Relaxed structures: Pnma YCuS2(001) on Fd-3m Si(111)

1 cell of YCuS2(001) on 4 of Si(111), with [010] along [10-1]; the film is strained by −0.7% and −2.3% in the plane and +1.3% along its normal. The learned potential PET-MAD placed the film on the substrate, for up to three pairs of terminations. DFT then relaxed up to 6 Å on each side of the interface, with the rest of the substrate held and the rest of the film rigid, and the same atoms of each slab alone.

The interface (12 Cu, 4 H, 24 S, 64 Si and 12 Y atoms), relaxed in r2SCAN+rVV10:
116
Lattice="3.8403 0 0 0 13.3032 0 0 0 60.48" pbc="T T F"
H 0.012 0.006 7.763
H 1.932 3.332 7.763
H 0.012 6.657 7.763
H 1.932 9.983 7.763
Si 0.009 0.004 9.257
Si 1.929 3.33 9.257
Si 0.009 6.655 9.257
Si 1.929 9.981 9.257
Si 1.928 1.111 10.013
Si 0.008 4.437 10.013
Si 1.928 7.763 10.013
Si 0.008 11.088 10.013
Si 1.929 1.112 12.362
Si 0.009 4.438 12.362
Si 1.929 7.764 12.362
Si 0.009 11.09 12.362
Si 0.01 2.22 13.142
Si 1.93 5.546 13.142
Si 0.01 8.872 13.142
Si 1.93 12.198 13.142
Si 0 2.217 15.488
Si 1.92 5.543 15.488
Si 0 8.869 15.488
Si 1.92 12.195 15.488
Si 0 0 16.272
Si 1.92 3.326 16.272
Si 0 6.652 16.272
Si 1.92 9.977 16.272
Si 0 0 18.624
Si 1.92 3.326 18.624
Si 0 6.652 18.624
Si 1.92 9.977 18.624
Si 1.92 1.109 19.408
Si 0 4.434 19.408
Si 1.92 7.76 19.408
Si 0 11.086 19.408
Si 1.92 1.109 21.76
Si 0 4.434 21.76
Si 1.92 7.76 21.76
Si 0 11.086 21.76
Si 0 2.217 22.544
Si 1.92 5.543 22.544
Si 0 8.869 22.544
Si 1.92 12.195 22.544
Si 0 2.217 24.895
Si 1.92 5.543 24.895
Si 0 8.869 24.895
Si 1.92 12.195 24.895
Si 0 0 25.679
Si 1.92 3.326 25.679
Si 0 6.652 25.679
Si 1.92 9.977 25.679
Si 1.916 3.38 28.007
Si 0.033 13.226 28.012
Si 3.819 6.706 28.059
Si 1.928 9.91 28.057
Si 1.96 1.121 28.625
Si 3.832 4.485 28.787
Si 0.014 11.008 28.858
Si 1.891 7.733 29
Si 1.821 1.004 30.927
Si 3.796 4.572 31.12
Si 3.816 10.854 31.234
Si 1.855 7.71 31.434
Si 3.781 2.281 31.539
Si 1.9 12.1 31.754
Si 1.876 5.443 32.224
Si 3.762 8.752 32.403
Cu 2.24 1.248 33.258
S 0.284 2.42 33.811
S 2.137 12.378 33.932
Cu 3.327 8.723 34.654
Y 2.19 4.121 34.974
Y 0.239 0.142 35.542
S 0.275 4.838 36.554
S 2.338 8.124 36.597
S 0.387 11.166 36.605
S 2.172 1.699 36.655
Cu 0.259 2.75 37.473
Y 0.414 6.999 38.163
Y 2.313 10.408 38.195
Cu 2.311 1.466 38.998
S 0.398 2.585 39.788
S 2.316 5.997 39.752
S 0.399 9.236 39.764
S 2.316 12.65 39.801
Cu 2.319 8.12 40.581
Y 2.32 3.827 41.347
Y 0.396 0.265 41.364
Cu 0.4 9.277 42.123
S 2.317 1.509 42.92
S 0.399 4.746 42.91
S 2.318 8.16 42.94
S 0.4 11.397 42.951
Cu 0.398 2.623 43.737
Y 0.396 6.919 44.496
Y 2.32 10.481 44.515
Cu 2.317 1.466 45.278
S 0.398 2.585 46.096
S 2.316 5.997 46.06
S 0.399 9.236 46.072
S 2.316 12.65 46.109
Cu 2.32 8.12 46.899
Y 2.318 3.842 47.631
Y 0.396 0.258 47.678
Cu 0.395 9.274 48.434
S 0.398 4.759 49.226
S 2.316 1.479 49.262
S 2.316 8.099 49.254
S 0.396 11.416 49.308
Cu 0.395 2.578 49.66
Y 2.315 10.282 50.712
Y 0.392 6.773 50.991
S 0.396 9.372 52.434
S 2.312 6.02 52.553
Cu 2.316 8.204 52.824

The strained slab of Pnma YCuS2(001) alone (12 Cu, 24 S and 12 Y atoms), relaxed in r2SCAN+rVV10:
48
Lattice="3.8403 0 0 0 13.3032 0 0 0 33.6" pbc="T T F"
Cu 2.273 1.485 6.889
S 2.274 12.592 7.161
S 0.353 2.623 7.294
Y 0.354 0.055 8.72
Y 2.274 3.545 9.019
Cu 0.36 9.142 10.08
S 0.354 4.678 10.423
S 2.275 1.362 10.487
S 2.28 8.06 10.461
S 0.361 11.334 10.502
Cu 0.355 2.539 11.306
Y 0.36 6.838 12.062
Y 2.281 10.418 12.087
Cu 2.281 1.387 12.829
S 2.28 5.918 13.623
S 0.362 9.158 13.635
S 0.361 2.506 13.66
S 2.279 12.571 13.673
Cu 2.282 8.041 14.453
Y 0.359 0.187 15.236
Y 2.283 3.748 15.219
Cu 0.363 9.199 15.994
S 2.28 1.43 16.792
S 0.362 4.667 16.782
S 2.281 8.082 16.812
S 0.363 11.318 16.823
Cu 0.361 2.545 17.609
Y 0.359 6.84 18.368
Y 2.283 10.402 18.387
Cu 2.28 1.387 19.15
S 2.28 5.918 19.932
S 0.362 9.158 19.944
S 0.361 2.506 19.968
S 2.279 12.571 19.981
Cu 2.283 8.042 20.771
Y 0.359 0.179 21.55
Y 2.281 3.763 21.503
Cu 0.358 9.195 22.306
S 2.28 1.4 23.134
S 0.361 4.68 23.098
S 2.279 8.02 23.126
S 0.359 11.337 23.18
Cu 0.358 2.499 23.532
Y 2.278 10.203 24.584
Y 0.356 6.694 24.863
S 0.359 9.293 26.306
S 2.275 5.941 26.425
Cu 2.28 8.125 26.696
